Relaxed structures from a DFT study of an N dangling bond (backed by two Si) near the interface of SiO2 on Si3N4 (model 2)

They can include metastable forms and reference structures, such as a clean host or a free molecule. Learned potentials proposed many of the starting structures, and made any amorphous part.

A periodic cell (H33N162O144Si188, charge +1), relaxed in HSE06:
527
Lattice="11.3 11.3 0 -11.3 11.3 0 -0.2279 0.9257 25.4412" pbc="T T T"
O -1.434 2.163 0.115
O 3.097 3.416 0.142
O -0.823 9.285 0.124
Si -9.784 11.98 0.143
Si 1.525 11.981 0.135
O -1.444 13.446 0.102
O 3.115 14.708 0.113
O -0.8 20.581 0.128
H -4.986 16.327 0.338
H -4.974 5.062 0.402
H -8.857 9.205 0.688
H 2.415 9.187 0.665
N -4.069 16.484 0.737
N -4.053 5.209 0.796
O -0.607 6.575 0.837
N 2.094 17.135 0.849
O -0.625 17.854 0.806
N 2.091 5.837 0.907
H -3.671 9.02 0.922
H 7.588 9.008 0.871
Si -2.6 12.599 0.887
Si 8.717 12.611 0.906
O -8.4 12.264 0.985
O 2.915 12.258 0.971
H 2.619 17.955 1.131
H 2.626 6.651 1.183
N 6.96 8.295 1.197
N 0.335 11.482 1.239
N -4.298 8.312 1.26
Si 0.226 9.735 1.284
N -10.968 11.48 1.25
Si 0.243 21.029 1.299
N -3.966 13.659 1.35
N 7.356 13.681 1.372
N 1.826 9.124 1.486
Si -8.219 13.802 1.483
Si 3.105 13.801 1.459
N 1.851 20.431 1.507
N -1.704 4.259 1.564
N -1.718 15.538 1.551
Si -3.997 17.934 1.631
Si -3.97 6.651 1.698
Si -3.397 3.981 1.817
Si -3.422 15.267 1.778
H -5.67 11.77 1.904
H 5.678 11.769 1.922
N 1.572 3.037 2.248
Si -1.106 5.77 2.172
N 1.584 14.328 2.204
Si 1.731 16.139 2.195
Si -1.115 17.056 2.152
Si 1.72 4.842 2.252
Si -5.305 13.111 2.394
Si 6.021 13.119 2.405
N 5.849 6.674 2.501
Si 5.862 8.359 2.516
N -2.095 12.147 2.497
N 9.221 12.169 2.517
N -6.826 14.065 2.495
N 4.498 14.061 2.478
N -5.411 6.697 2.578
Si -5.402 8.383 2.571
N -2.578 17.821 2.722
N -2.539 6.544 2.785
N -0.492 9.794 2.836
Si -0.499 11.522 2.755
Si 10.806 11.513 2.776
N -0.487 21.093 2.837
N -6.959 8.946 2.947
N 4.307 8.926 2.912
Si -8.604 9.339 3.013
Si 2.678 9.351 2.981
N 0.367 16.872 3.026
N 0.348 5.572 3.071
H 5.356 6.024 3.078
H -5.937 6.056 3.134
H -1.241 9.197 3.149
H 2.73 11.704 3.224
H -1.159 20.453 3.225
H -8.603 11.699 3.278
N -3.762 4.297 3.528
N -3.83 15.576 3.471
N 2.762 16.21 3.565
N 2.724 4.914 3.65
N -8.481 10.877 3.839
N 2.819 10.888 3.801
Si 1.096 2.471 3.91
Si 1.115 13.79 3.865
Si -7.526 14.838 3.948
Si 3.802 14.853 3.923
Si -2.854 12.555 3.988
Si 8.465 12.565 4.014
N -4.521 13.057 3.967
N 6.801 13.081 3.981
N 0.264 0.967 4.125
N 6.458 8.944 4.077
N -4.811 8.966 4.139
N 0.275 12.285 4.089
Si -3.146 16.99 4.14
Si -3.095 5.714 4.208
N 1.937 8.318 4.154
H 0.941 8.509 4.176
N 1.98 19.605 4.188
H 1.019 19.907 4.331
Si 1.166 5.098 4.521
Si 1.219 16.406 4.472
Si -6.48 8.829 4.625
Si 4.805 8.821 4.586
N -8.647 13.718 4.609
N 2.67 13.733 4.581
Si -4.597 14.657 4.712
Si 6.731 14.671 4.739
N 0.336 3.651 4.949
N 0.346 14.963 4.886
N -2.139 13.781 5.025
N -2.125 2.474 5.086
N -6.258 15.079 5.066
N 5.064 15.098 5.062
N -7.028 7.24 5.211
N 4.224 7.229 5.173
N -2.455 11.295 5.191
N 8.842 11.293 5.192
N -1.745 16.784 5.172
N -4.292 17.74 5.201
N -1.695 5.519 5.29
N -4.233 6.464 5.276
Si 7.309 8.144 5.306
Si -3.972 8.174 5.378
Si 3.346 11.178 5.427
Si 2.57 7.452 5.452
Si -7.963 11.162 5.471
Si 2.603 18.741 5.505
N -2.311 19.564 5.505
N -2.283 8.291 5.636
Si -1.231 15.169 5.589
Si -1.231 3.857 5.674
N 1.601 6.042 5.825
N 4.231 9.805 5.838
Si -10.89 11.588 5.786
Si 0.419 11.669 5.752
N 1.77 17.234 5.795
N -7.048 9.81 5.875
N -0.108 21.223 5.931
Si -1.85 9.918 6.026
Si 9.449 9.865 5.951
N -0.085 9.994 5.965
Si 5.523 6.723 6.117
Si -5.747 6.74 6.176
N -7.036 12.433 6.226
N 4.278 12.434 6.187
Si 2.849 13.365 6.229
N 1.974 11.836 6.332
Si -2.111 12.619 6.277
Si 9.202 12.579 6.311
Si -8.47 13.348 6.256
N -3.969 15.135 6.26
N 7.359 15.133 6.3
N -9.338 11.822 6.357
Si -1.743 18.103 6.353
Si -1.797 6.817 6.477
N 6.23 8.247 6.668
N -5.042 8.263 6.743
Si -6.442 15.183 6.818
Si 4.867 15.184 6.817
N -0.539 1.175 6.938
N -0.545 12.529 6.878
Si 0.635 8.923 7.041
N 2.111 8.097 7.056
N 3.195 14.801 7.146
N -0.29 18.521 7.128
N 2.057 19.345 7.06
Si 0.508 20.114 7.136
N 3.175 3.507 7.161
Si -5.977 9.615 7.242
Si 5.317 9.592 7.201
Si -4.102 16.521 7.337
N -5.853 16.794 7.285
N 5.465 16.785 7.32
Si 1.26 17.771 7.311
Si -4.101 5.189 7.413
Si 1.334 6.516 7.413
N -0.291 7.285 7.401
N -1.151 15.151 7.393
N -1.144 3.814 7.473
N 8.785 10.05 7.52
N -5.167 11.096 7.51
N 6.126 11.072 7.485
N -2.474 10.151 7.589
N -3.109 12.805 7.628
N -2.727 17.512 7.63
Si -6.28 12.395 7.739
Si 5.022 12.378 7.707
N 8.193 12.751 7.662
Si -4.021 14.202 7.733
N -2.729 6.188 7.752
N -5.688 13.982 7.839
N 5.619 13.961 7.82
Si 7.288 14.157 7.753
Si 7.683 11.169 8.133
Si -0.487 13.719 8.105
Si -0.471 2.368 8.166
Si -3.616 11.249 8.153
H -2.17 20.701 8.214
H -2.112 9.498 8.27
N -0.331 8.498 8.361
Si 2.373 3.785 8.633
Si -2.045 4.809 8.64
N 1.113 13.97 8.584
Si 2.353 15.109 8.591
Si -2.04 16.171 8.554
N 0.092 20.806 8.611
H -0.123 21.792 8.593
N 1.124 2.656 8.659
N 1.855 5.491 8.694
N 4.632 9.34 8.71
N -6.699 9.385 8.733
N -3.614 15.497 8.737
N 1.812 16.79 8.651
N -3.619 4.139 8.787
H 4.181 8.447 8.927
H -7.176 8.494 8.922
N -7.047 12.115 9.297
N 4.245 12.083 9.256
H 7.692 10.994 9.556
H -3.631 11.14 9.574
N -0.96 13.248 9.777
N -0.934 1.904 9.851
Si 4.497 10.507 9.922
Si -6.828 10.531 9.96
N -1.223 16.542 10.007
Si 2.208 17.708 10.044
N 3.692 18.58 10.024
N -1.24 5.206 10.088
Si 2.241 6.368 10.118
N 3.711 7.251 10.081
Si -0.096 8.546 10.124
N 3.197 14.698 10.111
Si 0.704 13.471 10.187
N -8.088 14.723 10.162
Si 0.019 20.115 10.164
Si 0.724 2.155 10.268
H 4.595 6.826 10.325
H 4.573 18.143 10.251
N 1.368 7.79 10.447
N 1.359 19.129 10.423
Si 3.53 13.039 10.489
Si -7.735 13.064 10.544
H -4.334 8.269 10.632
H 7.064 8.397 10.588
N -1.544 19.405 10.606
N -1.641 8.003 10.723
N 1.899 12.408 10.713
N 0.131 10.119 10.775
N -9.354 12.441 10.821
N 3.053 10.035 10.852
N -8.237 10.067 10.932
Si 2.909 8.38 11.129
N 5.743 10.702 11.124
Si -1.663 17.799 11.067
Si 2.903 19.693 11.101
Si -1.772 6.402 11.181
N -5.574 10.706 11.151
N -3.461 12.848 11.229
N 7.844 12.851 11.234
N 0.71 14.817 11.21
N 0.219 21.47 11.156
N 0.717 3.503 11.292
Si -1.805 13.261 11.326
Si -3.149 8.587 11.425
N -2.796 10.252 11.361
N 8.591 10.318 11.442
Si 1.632 10.885 11.371
Si 9.498 13.262 11.398
H -4.063 13.645 11.398
H 7.244 13.649 11.408
Si -3.035 19.943 11.384
Si 2.287 15.272 11.487
Si -0.607 15.785 11.491
Si 2.297 3.955 11.558
Si -0.599 4.464 11.575
N 2.251 5.602 11.636
Si -9.597 10.947 11.566
N 2.282 16.916 11.562
O -3.24 17.597 11.605
O -3.331 6.178 11.71
Si -4.041 11.331 11.718
Si 7.273 11.333 11.73
Si -1.2 10.529 11.799
Si -1.166 21.913 12.025
N -6.888 12.903 12.12
N 4.358 12.875 12.075
N -1.79 3.464 12.234
N -1.761 14.752 12.181
N -0.871 12.16 12.273
N -0.577 17.311 12.334
O 4.64 5.35 12.45
N -0.619 5.981 12.414
N 10.444 12.257 12.429
O 4.663 16.595 12.419
Si -6.21 11.355 12.598
Si 5.078 11.351 12.56
N 3.267 7.857 12.71
N 3.316 19.145 12.662
Si 3.306 17.464 12.813
Si 3.272 6.176 12.881
O 2.637 14.679 12.933
O -4.246 15.218 12.934
O 2.688 3.373 12.998
O 7.027 15.143 13.036
N -3.244 8.181 13.137
N 1.495 11.051 13.136
N -3.134 19.528 13.095
N -9.747 11.19 13.312
Si -3.481 17.853 13.257
Si -3.564 6.502 13.352
H -7.666 8.488 13.369
H 3.62 8.503 13.396
N -1.003 9.969 13.418
O 4.042 10.469 13.405
N -4.67 11.385 13.369
N 6.602 11.386 13.364
Si -5.548 16.034 13.444
O -7.237 10.495 13.476
Si -7.363 13.822 13.523
Si 3.84 13.781 13.473
Si -2.71 15.17 13.528
Si 5.701 15.958 13.481
Si -2.73 3.843 13.6
Si -0.108 11.412 13.668
N -1.008 21.422 13.663
Si -0.06 22.848 13.83
O -4.982 6.076 14.045
O -4.909 17.459 13.95
Si -0.93 6.241 14.123
N -2.412 16.769 14.105
Si -0.884 17.563 14.052
N -2.459 5.448 14.192
Si -2.148 9.004 14.199
Si 2.816 11.179 14.197
O 4.879 14.776 14.245
Si -8.398 11.256 14.324
O -6.33 14.855 14.253
O 2.912 17.07 14.333
Si -2.135 20.328 14.268
O 2.87 5.762 14.389
O 3.282 12.706 14.531
O -7.834 12.756 14.628
O -1.265 7.728 14.738
O -2.522 14.085 14.718
O -1.224 19.031 14.719
O 8.8 14.051 14.776
O 0.344 17.002 14.929
O 0.3 5.688 15.002
Si -4.35 11.003 15.018
Si 6.899 10.984 15.019
O -0.043 11.982 15.149
O 8.138 9.906 15.219
O -3.057 9.978 15.171
O 0.051 0.867 15.287
Si 1.844 16.873 15.526
Si 1.803 5.543 15.586
O 2.828 10.454 15.637
O -5.647 10.291 15.703
O 5.563 10.312 15.66
O -8.385 10.511 15.747
O -4.139 12.388 15.866
O 7.138 12.362 15.876
O 1.924 15.38 16.136
O 1.871 4.043 16.187
Si -3.002 13.503 16.162
Si 8.28 13.462 16.203
Si 4.196 10.122 16.488
Si -7.008 10.132 16.555
O 2.172 6.632 16.716
Si -0.33 12.1 16.745
O 2.203 17.973 16.654
Si -0.336 0.844 16.864
O 4.022 8.578 16.896
O -1.845 12.635 16.908
O -7.22 8.591 16.953
O 9.414 12.58 16.969
O -3.46 14.802 17.047
O 7.83 14.768 17.082
O 0.549 13.33 17.264
O 3.103 13.378 17.336
Si 1.807 14.323 17.346
Si 1.775 3.015 17.429
O -2.283 5.933 17.427
O 0.048 10.672 17.448
O -8.277 13.308 17.351
O -2.3 17.262 17.416
O 0.458 2.089 17.487
O -0.631 8.053 17.546
O -0.629 19.373 17.544
O 0.073 21.989 17.486
Si 2.957 7.658 17.689
Si 2.977 18.959 17.679
O 4.258 11.057 17.797
O -6.929 11.079 17.856
Si -3.404 16.167 17.944
Si -3.394 4.846 17.958
O -4.882 5.523 18.058
O -4.897 16.833 18.066
Si 0.241 9.247 18.239
Si -1.198 6.745 18.333
O 1.795 8.668 18.32
Si -1.21 18.066 18.323
O 1.807 19.958 18.317
Si 0.257 20.549 18.252
Si -7.526 12.432 18.469
Si 3.767 12.432 18.45
O 3.949 18.037 18.64
O 3.958 6.778 18.657
O 1.706 15.116 18.741
O 1.779 3.843 18.807
O 0.086 5.85 18.782
O 0.068 17.163 18.772
O -6.34 13.364 19.04
O 4.993 13.29 19.058
Si -6.038 17.234 19.177
Si 5.262 17.206 19.159
O -2.814 4.53 19.43
O -2.823 15.837 19.412
Si 0.835 4.763 19.731
O -1.899 7.29 19.697
O -0.445 9.463 19.717
O -8.557 12.083 19.687
O 2.724 12.106 19.666
Si 0.813 16.05 19.694
O -1.918 18.61 19.683
O -0.433 20.76 19.728
O 4.698 15.819 19.782
O -6.613 15.863 19.824
O -2.541 13.398 20.115
O 8.79 13.398 20.141
Si 4.966 14.328 20.302
Si -6.355 14.361 20.314
O -0.391 15.145 20.335
O -0.372 3.857 20.365
O -5.287 6.695 20.369
Si -1.993 14.924 20.441
O -5.279 18.025 20.382
Si -1.975 3.628 20.464
Si -1.426 8.52 20.634
Si -1.434 19.826 20.632
O 1.887 16.693 20.73
O 1.889 5.428 20.768
O 6.459 11.739 20.812
O -4.883 11.755 20.796
Si -3.837 12.981 20.999
Si 7.491 12.975 21.015
O -4.883 14.245 20.998
O 6.433 14.231 20.997
Si 2.949 12.435 21.242
O -2.77 9.187 21.255
Si -8.355 12.433 21.259
O -7.566 13.874 21.307
O 3.744 13.872 21.295
O -2.769 20.502 21.265
O -0.52 7.981 21.864
O -7.33 11.338 21.893
O 3.986 11.342 21.863
O -2.421 15.301 21.944
O -0.532 19.273 21.856
O -2.415 4.011 21.964
Si -5.399 6.494 21.981
O -9.774 12.402 22.047
O 1.534 12.401 22.04
Si 2.649 17.326 22.036
Si -5.385 17.81 21.993
Si 2.665 6.046 22.07
Si -5.742 11.323 22.14
Si 5.571 11.321 22.141
O 2.083 18.837 22.12
O 4.287 6.27 22.206
O 2.101 7.555 22.159
O 4.272 17.549 22.18
O -5.194 9.863 22.423
O 6.104 9.857 22.439
O -3.151 12.615 22.43
Si -3.778 9.106 22.541
O 8.167 12.626 22.453
Si 7.529 9.115 22.555
O 1.123 9.931 22.577
O -4.676 16.505 22.6
O 6.615 16.499 22.607
O 1.123 21.226 22.573
O -4.431 7.62 22.691
Si 0.821 8.361 22.678
O -4.411 18.924 22.71
Si 0.816 19.654 22.657
Si -10.503 11.402 23.119
Si 0.796 11.408 23.113
Si -3.395 4.435 23.179
Si -3.39 15.732 23.165
O 2.129 16.364 23.229
O 2.146 5.076 23.257
O -0.815 11.547 23.372
O 10.488 11.547 23.38
O -5.437 12.249 23.46
O 5.873 12.247 23.463
O -2.91 9.816 23.75
O 8.392 9.828 23.765
Si -3.975 12.88 23.801
Si 7.333 12.882 23.818
O -4.059 14.474 23.952
O 7.24 14.477 23.968
O -2.425 5.2 24.226
O 0.613 7.991 24.224
O -2.411 16.487 24.207
O 0.601 19.281 24.198
Si -1.951 10.968 24.431
Si 9.361 10.971 24.45
O 1.04 2.859 24.567
Si 1.56 4.404 24.592
O -9.794 11.639 24.572
O 1.505 11.637 24.567
O 1.047 14.152 24.554
Si 1.565 15.698 24.576
N 0.151 5.287 25.085
N -3.059 12.209 25.116
N 8.252 12.218 25.136
N 0.151 16.571 25.075
Si -1.439 4.692 25.429
Si 0.44 6.962 25.424
Si -1.439 15.974 25.42
Si 0.427 18.252 25.395
